Relaxed crystal structures

ScNi2Sn (Fm-3m), relaxed in PBE:
{"group": "Fm-3m", "cell": {"a": 6.268}, "sites": [["Sc", "4a", 0, 0, 0], ["Ni", "8c", 0.25, 0.25, 0.25], ["Sn", "4b", 0.5, 0.5, 0.5]]}

NdMgNi4 (F-43m), relaxed in PBE:
{"group": "F-43m", "cell": {"a": 7.1}, "sites": [["Nd", "4a", 0, 0, 0], ["Mg", "4c", 0.25, 0.25, 0.25], ["Ni", "16e", 0.6234, 0.6234, 0.6234]]}

ErMgNi4 (F-43m), relaxed in PBE:
{"group": "F-43m", "cell": {"a": 6.976}, "sites": [["Er", "4a", 0, 0, 0], ["Mg", "4c", 0.25, 0.25, 0.25], ["Ni", "16e", 0.624, 0.624, 0.624]]}

LuNi4In (F-43m), relaxed in PBE:
{"group": "F-43m", "cell": {"a": 7.005}, "sites": [["Lu", "4a", 0, 0, 0], ["In", "4c", 0.25, 0.25, 0.25], ["Ni", "16e", 0.6244, 0.6244, 0.6244]]}

ErNi4Cd (F-43m), relaxed in PBE:
{"group": "F-43m", "cell": {"a": 7.007}, "sites": [["Er", "4a", 0, 0, 0], ["Cd", "4c", 0.25, 0.25, 0.25], ["Ni", "16e", 0.6243, 0.6243, 0.6243]]}

LuNi4Cd (F-43m), relaxed in PBE:
{"group": "F-43m", "cell": {"a": 6.983}, "sites": [["Lu", "4a", 0, 0, 0], ["Cd", "4c", 0.25, 0.25, 0.25], ["Ni", "16e", 0.6244, 0.6244, 0.6244]]}

Lu2NiCd (Fm-3m), relaxed in PBE:
{"group": "Fm-3m", "cell": {"a": 6.996}, "sites": [["Ni", "4a", 0, 0, 0], ["Cd", "4b", 0.5, 0.5, 0.5], ["Lu", "8c", 0.25, 0.25, 0.25]]}

ErNi4Hg (F-43m), relaxed in PBE:
{"group": "F-43m", "cell": {"a": 7.014}, "sites": [["Er", "4a", 0, 0, 0], ["Hg", "4c", 0.25, 0.25, 0.25], ["Ni", "16e", 0.6244, 0.6244, 0.6244]]}

CaMgNi4 (F-43m), relaxed in PBE:
{"group": "F-43m", "cell": {"a": 7.018}, "sites": [["Ca", "4a", 0, 0, 0], ["Mg", "4c", 0.25, 0.25, 0.25], ["Ni", "16e", 0.6242, 0.6242, 0.6242]]}

CaErNi4 (F-43m), relaxed in PBE:
{"group": "F-43m", "cell": {"a": 7.153}, "sites": [["Ca", "4a", 0, 0, 0], ["Er", "4c", 0.25, 0.25, 0.25], ["Ni", "16e", 0.6248, 0.6248, 0.6248]]}

ErScNi4 (F-43m), relaxed in PBE:
{"group": "F-43m", "cell": {"a": 7.022}, "sites": [["Er", "4a", 0, 0, 0], ["Sc", "4c", 0.25, 0.25, 0.25], ["Ni", "16e", 0.6246, 0.6246, 0.6246]]}
